Relaxed structures from a DFT study of these cases:
- interstitial C in OsAl (Pm-3m)
- a neutral Al vacancy in OsAl (Pm-3m); reconstructed, with one Os atom moved from its own site to a site of Al
- C trapped at a vacancy of Al in OsAl (Pm-3m)
- a neutral Os vacancy in OsAl (Pm-3m)
- C trapped at a vacancy of Os in OsAl (Pm-3m)
- C migration by the interstitial mechanism in OsAl (Pm-3m)

They can include metastable forms, forms that only their symmetry keeps from distorting, and reference structures, such as a clean host or a free molecule. Many lattices were held, and may come from another functional. Learned potentials proposed many of the starting structures, and made any amorphous part.

A supercell (54 Al, 1 C and 54 Os atoms), relaxed in r2SCAN:
109
Lattice="8.9931 0 8.9931 0 8.9931 8.9931 0 -8.9931 8.9931" pbc="T T T"
Al 1.499 -1.517 4.513
Al 1.499 1.465 4.501
Os 0.002 -5.995 6.02
Os 3.003 0.005 5.994
Os 0.002 2.998 5.972
Al 1.499 -4.463 7.491
Al 1.499 -1.48 7.479
Al 4.522 -1.477 7.471
Al 1.499 1.506 7.489
Al 4.497 1.514 7.496
Al 1.499 4.489 7.488
Os 0.043 -5.996 9.034
Os 2.955 -5.995 9.034
Os 3.039 -2.946 8.951
Os 3.006 0.012 8.983
Os 6 0.002 8.988
Os -0.001 2.998 8.997
Os 2.999 2.998 8.997
Al 1.499 -7.92 10.493
C 1.498 -5.995 10.492
Al 4.503 -4.463 10.492
Al 1.499 -4.071 10.493
Al 4.512 -1.479 10.492
Al 7.479 -1.519 10.493
Al 1.499 -1.438 10.493
Al 1.499 1.494 10.492
Al 4.505 1.5 10.492
Al 7.488 1.466 10.493
Al 1.499 4.501 10.492
Al 4.505 4.496 10.492
Al 1.499 7.434 10.493
Os 0.043 -5.995 11.951
Os 2.955 -5.995 11.951
Os 5.975 -5.995 11.987
Os 5.991 -3 11.997
Os 8.985 -3.009 12.002
Os 3.04 -2.946 12.034
Os 8.951 -0.051 12.034
Os 3.006 0.012 12.002
Os 5.999 0.002 11.998
Os -0.001 2.998 11.988
Os 2.998 2.998 11.988
Os 6.015 2.998 11.987
Os 3.006 5.984 12.002
Os 5.999 5.994 11.997
Os 3.04 8.942 12.034
Al 4.501 -7.492 13.49
Al 1.499 -4.463 13.494
Al 4.501 -4.499 13.49
Al 7.494 -4.511 13.489
Al 1.499 -1.48 13.506
Al 4.522 -1.477 13.514
Al 7.469 -1.52 13.514
Al 1.499 1.506 13.496
Al 4.497 1.514 13.489
Al 7.49 1.501 13.49
Al 1.499 4.489 13.496
Al 4.497 4.482 13.489
Al 7.49 4.494 13.491
Al 4.522 7.473 13.514
Os 5.996 -8.974 14.989
Os 2.996 -5.995 14.965
Os 5.996 -5.995 14.989
Os 3.003 -3.002 14.987
Os 5.996 -3.017 14.989
Os 8.988 -3.002 14.991
Os 3.003 0.004 14.991
Os 5.995 0.019 14.989
Os 8.988 0.005 14.987
Os 2.995 2.998 15.013
Os 5.995 2.998 14.989
Os 3.003 5.991 14.991
Os 5.995 5.976 14.989
Os 8.988 5.991 14.987
Al 7.49 -7.492 16.488
Al 4.497 -4.511 16.489
Al 7.49 -4.499 16.488
Al 1.499 -1.518 16.472
Al 4.522 -1.52 16.464
Al 7.469 -1.477 16.464
Al 1.499 1.465 16.484
Al 4.5 1.501 16.488
Al 7.494 1.513 16.489
Al 4.5 4.494 16.488
Al 7.494 4.482 16.489
Al 7.469 7.473 16.464
Os 8.951 -2.946 17.944
Os 3.039 -0.051 17.944
Os 8.951 8.942 17.945
Os 6.016 -5.995 17.991
Os 3.006 -3.01 17.976
Os 5.999 -2.999 17.981
Os 5.991 0.002 17.981
Os 8.985 0.012 17.976
Os 5.975 2.998 17.991
Os 5.991 5.994 17.981
Os 8.985 5.984 17.977
Al 7.488 -4.463 19.485
Al 4.512 -1.518 19.486
Al 7.479 -1.479 19.486
Al 4.503 1.466 19.486
Al 7.486 1.5 19.486
Al 7.486 4.496 19.486
Os 8.951 -2.946 21.027
Os 5.991 0.002 20.991
Os 8.985 0.012 20.995
Al 7.469 -1.477 22.507
Al 7.494 1.514 22.482
Os 8.988 0.004 23.985

A supercell (53 Al, 1 C and 54 Os atoms), relaxed in r2SCAN:
108
Lattice="8.9931 0 8.9931 0 8.9931 8.9931 0 -8.9931 8.9931" pbc="T T T"
Os 0.066 0.044 3.062
Os 2.931 0.044 3.062
Al 1.498 -1.785 4.497
C 1.498 0.295 4.497
Os 0.066 0.044 5.932
Os 2.931 0.044 5.932
Os 0.056 3.005 5.948
Os 2.942 3.005 5.948
Os 5.971 0.002 5.997
Al 1.499 -4.505 7.5
Al 1.499 -1.512 7.497
Al 4.499 -1.494 7.493
Al 1.499 1.524 7.515
Al 4.479 1.52 7.476
Al 1.499 4.512 7.505
Os 0 -5.996 8.995
Os 2.999 -5.996 8.994
Os 3.008 -2.999 8.993
Os 3.003 0.003 8.97
Os 5.996 0.013 8.994
Os 8.989 0.003 9.018
Os 0 2.997 8.993
Os 2.999 2.997 8.993
Os 5.996 2.987 8.994
Al 1.499 -7.47 10.473
Al 1.499 -4.48 10.482
Al 4.482 -4.517 10.507
Al 1.499 -1.491 10.479
Al 4.505 -1.489 10.486
Al 7.492 -1.494 10.494
Al 1.499 1.492 10.492
Al 4.495 1.492 10.497
Al 7.512 1.521 10.512
Al 1.499 4.488 10.488
Al 4.512 4.48 10.481
Al 1.499 7.481 10.491
Os 0.057 -5.989 12.039
Os 2.942 -5.988 12.04
Os 5.991 -5.995 11.991
Os 3.007 -2.987 11.982
Os 5.994 -3 11.984
Os 3 -0.007 11.99
Os 6.02 0.002 11.99
Os 3.001 2.99 11.989
Os 6 2.999 11.991
Os 3.025 5.97 11.964
Al 4.514 -7.466 13.49
Al 4.501 -4.485 13.49
Al 7.487 -4.505 13.49
Al 1.499 -4.433 13.491
Al 1.499 -1.501 13.491
Al 4.509 -1.493 13.49
Al 7.492 -1.514 13.49
Al 1.499 1.494 13.491
Al 4.502 1.495 13.49
Al 7.476 1.528 13.49
Al 1.499 4.471 13.491
Al 4.503 4.489 13.49
Al 7.491 4.508 13.49
Al 4.499 7.479 13.49
Os 5.991 -5.995 14.99
Os 8.99 -6.003 14.992
Os 3.007 -2.987 15
Os 5.994 -3 14.997
Os 8.966 -3.023 15.017
Os 3.001 -0.007 14.991
Os 6.02 0.002 14.99
Os 3.001 2.99 14.992
Os 6 2.999 14.99
Os 3.025 5.971 15.017
Os 5.998 5.994 14.997
Os 8.985 6.007 15
Al 7.496 -7.501 16.483
Al 4.482 -4.517 16.474
Al 7.479 -4.513 16.5
Al 1.499 -1.492 16.502
Al 4.506 -1.49 16.495
Al 7.492 -1.494 16.486
Al 1.499 1.492 16.489
Al 4.496 1.492 16.483
Al 7.512 1.52 16.469
Al 4.513 4.48 16.5
Al 7.509 4.476 16.474
Al 7.486 7.504 16.495
Os 3.008 -2.999 17.988
Os 5.996 -3.003 17.988
Os 8.984 -2.998 17.986
Os 3.003 0.003 18.011
Os 5.996 0.013 17.987
Os 8.989 0.003 17.963
Os 5.996 2.987 17.987
Os 5.996 5.99 17.987
Os 8.984 5.994 17.988
Al 7.51 -4.517 19.5
Al 4.499 -1.494 19.488
Al 7.486 -1.489 19.479
Al 4.479 1.52 19.505
Al 7.496 1.492 19.491
Al 7.479 4.48 19.474
Os 5.998 -3 20.978
Os 8.985 -2.987 20.975
Os 5.972 0.003 20.983
Os 8.991 -0.007 20.983
Os 8.991 2.99 20.982
Os 8.967 5.97 20.957
Al 7.482 -1.492 22.484
Al 7.49 1.494 22.484
Os 8.991 -0.007 23.984

A supercell (54 Al, 1 C and 53 Os atoms), relaxed in r2SCAN:
108
Lattice="8.9931 0 8.9931 0 8.9931 8.9931 0 -8.9931 8.9931" pbc="T T T"
Os 2.979 0 2.98
Al 1.512 -1.494 4.5
Al 1.512 1.493 4.5
Os 0.008 -2.98 5.984
Os 3.019 0 6.006
Os 0.008 2.98 5.984
C 7.408 0 7.41
Al 1.531 -4.466 7.482
Al 1.508 -1.498 7.497
Al 4.494 -1.54 7.491
Al 1.508 1.498 7.497
Al 4.494 1.54 7.491
Al 1.531 4.465 7.482
Os 6.117 0 8.895
Os 2.977 -6.007 9.004
Os 0.005 -2.975 9
Os 3.005 -2.988 8.999
Os 5.972 -3.039 9.037
Os 3.024 0 8.982
Os 0.005 2.975 9
Os 3.005 2.987 8.999
Os 5.972 3.038 9.037
Os 2.977 6.006 9.005
Os 0.054 -5.873 9.052
Os 0.054 5.873 9.052
Al 1.492 -7.518 10.477
Al 4.474 -4.515 10.507
Al 1.545 -4.447 10.535
Al 1.504 -1.479 10.49
Al 4.495 -1.493 10.493
Al 7.517 -1.523 10.468
Al 1.504 1.478 10.49
Al 4.495 1.493 10.493
Al 7.517 1.522 10.468
Al 1.545 4.447 10.535
Al 4.474 4.514 10.507
Al 1.492 7.518 10.477
Os 6.023 0 11.944
Os 0.009 -6.014 11.968
Os 2.992 -6.009 11.986
Os 5.989 -5.998 12
Os 0.004 -2.983 11.997
Os 3.007 -2.972 12.003
Os 5.991 -2.987 11.986
Os 3 0 11.995
Os 8.988 0 12.009
Os 0.004 2.983 11.997
Os 3.007 2.971 12.003
Os 5.99 2.987 11.986
Os 0.009 6.013 11.968
Os 2.992 6.009 11.986
Os 5.989 5.997 12
Al 4.475 -7.486 13.472
Al 1.512 -4.515 13.465
Al 4.476 -4.478 13.47
Al 7.503 -4.476 13.473
Al 1.502 -1.493 13.493
Al 4.497 -1.468 13.494
Al 7.482 -1.502 13.485
Al 1.502 1.493 13.493
Al 4.497 1.468 13.494
Al 7.482 1.501 13.485
Al 1.513 4.515 13.465
Al 4.476 4.477 13.47
Al 7.503 4.476 13.473
Al 4.475 7.486 13.472
Os 3.004 -5.994 14.979
Os 5.961 -5.952 14.954
Os 0.042 -3.041 14.966
Os 2.99 -2.992 14.983
Os 5.983 -2.989 14.974
Os 2.946 0 15.02
Os 5.994 0 14.992
Os 8.992 0 14.997
Os 0.042 3.041 14.966
Os 2.99 2.991 14.983
Os 5.983 2.988 14.974
Os 3.004 5.994 14.98
Os 5.961 5.952 14.954
Os 5.982 8.993 14.973
Al 7.535 -7.081 16.529
Al 4.482 -4.477 16.497
Al 7.482 -4.432 16.478
Al 1.481 -1.527 16.518
Al 4.489 -1.508 16.478
Al 7.491 -1.502 16.488
Al 1.48 1.526 16.517
Al 4.489 1.507 16.478
Al 7.491 1.501 16.488
Al 7.482 4.432 16.478
Al 4.482 4.476 16.497
Al 7.535 7.081 16.529
Os 5.986 -2.98 17.995
Os 3.018 0 17.982
Os 5.997 0 17.983
Os 8.99 0 17.976
Os 5.986 2.98 17.995
Al 7.475 -4.465 19.516
Al 4.501 -1.494 19.495
Al 7.492 -1.493 19.486
Al 4.501 1.494 19.495
Al 7.492 1.492 19.486
Al 7.476 4.464 19.516
Os 6.007 0 21.01
Os 8.983 0 21.003
Al 7.492 -1.54 22.486
Al 7.491 1.539 22.486
Os 8.894 0 24.099
